Crystal record: Ag3CuBr8 (R-3m)

Ag3CuBr8 was built from Ag3CuF8 (R-3m; itself a constructed crystal) by replacing F by Br.

Method
r2SCAN: meta-GGA DFT (VASP), gave the structure
PBEsol: plane-wave DFT (VASP), relaxed for itself
PET-MAD-S 1.6: machine-learned potential, relaxed for itself
N12: plane-wave DFT (VASP), relaxed for itself

Computing times, on virtual CPUs of a shared Intel Xeon server
Method | k-points | One run
r2SCAN (VASP) | 5×5×5 | not given
r2SCAN (GPAW) | 5×5×5 | 10 min on 8 CPUs
PBEsol (VASP) | 5×5×5 | not given
N12 (VASP) | 5×5×5 | not given
rSCAN (GPAW) | 5×5×5 | 6.8 min on 4 CPUs
PET-MAD-S 1.6 | n/a | under 1 s on 1 CPU
PBEsol+DMFT (w2dynamics) | 6×6×6 | not given
One run is the wall time to compute the 12-atom cell from scratch, at fixed geometry with those k-points, plus any analysis of its bands, orbitals and charges, which differs between methods. DMFT's k-points and times are for primitive cells, which can have fewer atoms, and one run covers its bands and all the iterations of its loop.

A machine-learned potential finds that this structure, once disturbed, distorts and gains at least 92 meV per atom. The formation energy's elemental references include the Br2 molecule. N12 is a nonseparable gradient functional of the Minnesota family, fitted to molecules and solids. The density of states is a broadened average over interpolated bands, and can be 20% or more from the value at the Fermi level itself.

Properties
Property | r2SCAN | PBEsol | PET-MAD-S 1.6 | N12
Formation energy (eV/atom) | −0.345 | −0.277 | −0.356 | −0.084
Volume per atom (Å³) | 25.51 | 24.31 | 25.54 | 25.23
Density of states within 0.4 eV of E_F (states/eV per atom) | 0.88 | 0.86 | n/a | 0.99

It has no band gap in r2SCAN, and the states at the Fermi level are mainly Br p. Local-orbital vdW-DF2 in the program SIESTA disagrees on the formation energy, giving −0.613 eV/atom. The hybrid HSE06 in the program VASP has no result, as it failed a test of convergence. Dynamical mean-field theory (PBEsol+DMFT in w2dynamics; U = 9.4 eV and J = 0.98 eV on Cu d; a static U of 3 eV on Br p) describes the paramagnet at 600 K. Such results depend on U and J, and some true Mott insulators stay metals. The paramagnet is a Fermi liquid. It has a mass enhancement of 1.0 and no large unscreened d moment.

Stability
At 0 K, PET-MAD-S 1.6 finds it unstable, with imaginary vibration at the zone centre (down to 26i cm⁻¹).

Structure
{"space_group": "R-3m (No. 166, hexagonal axes)", "abc_angstrom": [9.452, 9.452, 11.867], "angles": [90, 90, 120], "sites": [["Br", "6c", 0, 0, 0.1432], ["Br", "18h", 0.2034, 0.4068, 0.0524], ["Cu", "3b", 0, 0, 0.5], ["Ag", "9d", 0, 0.5, 0.5]]}